Relaxed structures from a DFT study of the reaction CH4* → CH3* + H* on Rh(111) precovered with 6.0 CH3 per nm²

They can include metastable forms and reference structures, such as a clean host or a free molecule. Learned potentials proposed many of the starting structures, and made any amorphous part.

A slab (C6H18Rh64), relaxed in rev-vdW-DF2 with the first 32 atoms held:
88
Lattice="10.7803 0 0 -5.3901 9.336 0 0 0 25" pbc="T T F"
Rh 0 1.556 6
Rh 2.695 1.556 6
Rh 5.39 1.556 6
Rh 8.085 1.556 6
Rh -1.347 3.89 6
Rh 1.347 3.89 6
Rh 4.043 3.89 6
Rh 6.738 3.89 6
Rh -2.695 6.224 6
Rh 0 6.224 6
Rh 2.695 6.224 6
Rh 5.39 6.224 6
Rh -4.043 8.558 6
Rh -1.348 8.558 6
Rh 1.348 8.558 6
Rh 4.043 8.558 6
Rh 1.347 0.778 8.2
Rh 4.043 0.778 8.2
Rh 6.738 0.778 8.2
Rh 9.433 0.778 8.2
Rh 0 3.112 8.2
Rh 2.695 3.112 8.2
Rh 5.39 3.112 8.2
Rh 8.085 3.112 8.2
Rh -1.347 5.446 8.2
Rh 1.347 5.446 8.2
Rh 4.043 5.446 8.2
Rh 6.738 5.446 8.2
Rh -2.695 7.78 8.2
Rh 0 7.78 8.2
Rh 2.695 7.78 8.2
Rh 5.39 7.78 8.2
Rh 2.696 4.664 10.349
Rh 0.011 0.005 10.382
Rh 2.686 0.009 10.378
Rh 5.374 0.001 10.37
Rh 8.083 0 10.361
Rh -1.339 2.339 10.373
Rh 1.338 2.331 10.386
Rh 4.029 2.337 10.37
Rh 6.731 2.352 10.377
Rh -0.009 4.674 10.369
Rh 5.393 4.674 10.388
Rh 8.074 4.674 10.389
Rh -1.355 7 10.38
Rh 1.335 6.997 10.367
Rh 4.049 6.999 10.376
Rh 6.73 7.004 10.382
Rh 8.071 1.55 12.516
Rh 5.39 1.555 12.51
Rh -1.358 3.902 12.511
Rh 1.337 3.893 12.503
Rh 4.033 3.905 12.502
Rh 2.676 6.234 12.509
Rh 1.337 8.566 12.515
Rh 4.017 8.572 12.511
Rh -0.031 1.566 12.645
Rh 2.71 1.599 12.647
Rh 6.735 3.879 12.648
Rh -2.705 6.215 12.557
Rh -4.059 8.579 12.558
Rh -1.334 8.563 12.558
Rh 0.027 6.207 12.655
Rh 5.337 6.239 12.652
C -2.696 7.796 14.197
H -2.69 6.761 14.625
H -3.594 8.305 14.631
H -1.804 8.315 14.635
C -0.354 1.658 14.707
C 3.04 1.863 14.696
C 6.773 3.598 14.717
C 0.2 6.045 14.729
C 4.935 6.461 14.692
H 4.621 7.486 14.95
H 4.077 1.616 14.973
H 9.359 1.75 14.961
H 7.094 2.577 14.978
H 2.823 2.9 14.996
H 1.121 5.51 15.01
H 4.148 5.758 15.009
H 0.042 0.731 15.148
H 0.195 2.528 15.097
H 5.763 3.776 15.111
H 7.482 4.323 15.146
H -0.671 5.493 15.116
H 0.23 7.062 15.148
H 2.344 1.183 15.207
H 5.874 6.216 15.209
